Relaxed crystal structures

GdYO2 (P63/mmc), relaxed in r2SCAN:
{"group": "P6_3/mmc", "cell": {"a": 3.596, "c": 13.101}, "sites": [["Gd", "2c", "1/3", "2/3", 0.25], ["Y", "2a", 0, 0, 0], ["O", "4f", "1/3", "2/3", 0.0793]]}

GdCoGa2 (Cmmm), relaxed in BEEF-vdW:
{"group": "Cmmm", "cell": {"a": 4.154, "b": 18.034, "c": 3.997}, "sites": [["Gd", "4i", 0, 0.3589, 0], ["Co", "4j", 0, 0.0748, 0.5], ["Ga", "2a", 0, 0, 0], ["Ga", "2c", 0.5, 0, 0.5], ["Ga", "4j", 0, 0.2086, 0.5]]}

GdIrAl2 (Cmcm), relaxed in r2SCAN:
{"group": "Cmcm", "cell": {"a": 4.186, "b": 10.32, "c": 7.142}, "sites": [["Gd", "4c", 0, 0.0633, 0.25], ["Ir", "4c", 0, 0.7862, 0.25], ["Al", "8f", 0, 0.3399, 0.056]]}

Gd2Os3B5 (C2), relaxed in r2SCAN:
{"group": "C2", "cell": {"a": 10.517, "b": 4.027, "c": 8.116, "beta": 126.15}, "sites": [["Gd", "4c", 0.1676, 0, 0.7573], ["Os", "2a", 0, 0.1989, 0], ["Os", "4c", 0.1299, 0.4775, 0.4017], ["B", "2b", 0, 0.4892, 0.5], ["B", "4c", 0.0101, 0.7097, 0.1129], ["B", "4c", 0.1427, 0.9877, 0.3105]]}

Gd3NiSi2 (Pnma), relaxed in r2SCAN:
{"group": "Pnma", "cell": {"a": 11.446, "b": 4.1, "c": 11.454}, "sites": [["Gd", "4c", 0.0582, 0.25, 0.1243], ["Gd", "4c", 0.2116, 0.25, 0.8028], ["Gd", "4c", 0.3825, 0.25, 0.0587], ["Ni", "4c", 0.1297, 0.25, 0.3668], ["Si", "4c", 0.3007, 0.25, 0.4919], ["Si", "4c", 0.4708, 0.25, 0.8146]]}

GdBi3 (P63/mmc), relaxed in r2SCAN:
{"group": "P6_3/mmc", "cell": {"a": 6.825, "c": 6.032}, "sites": [["Gd", "2c", "1/3", "2/3", 0.25], ["Bi", "6h", 0.8258, 0.6516, 0.25]]}

Gd2RhSi3 (P6/mmm), relaxed in r2SCAN:
{"group": "P6/mmm", "cell": {"a": 8.159, "c": 4.072}, "sites": [["Gd", "1a", 0, 0, 0], ["Gd", "3f", 0.5, 0, 0], ["Rh", "2d", "1/3", "2/3", 0.5], ["Si", "6m", 0.1669, 0.3338, 0.5]]}

GdPaAs2 (P4/mmm), relaxed in r2SCAN:
{"group": "P4/mmm", "cell": {"a": 4.133, "c": 5.848}, "sites": [["Gd", "1a", 0, 0, 0], ["Pa", "1d", 0.5, 0.5, 0.5], ["As", "1b", 0, 0, 0.5], ["As", "1c", 0.5, 0.5, 0]]}
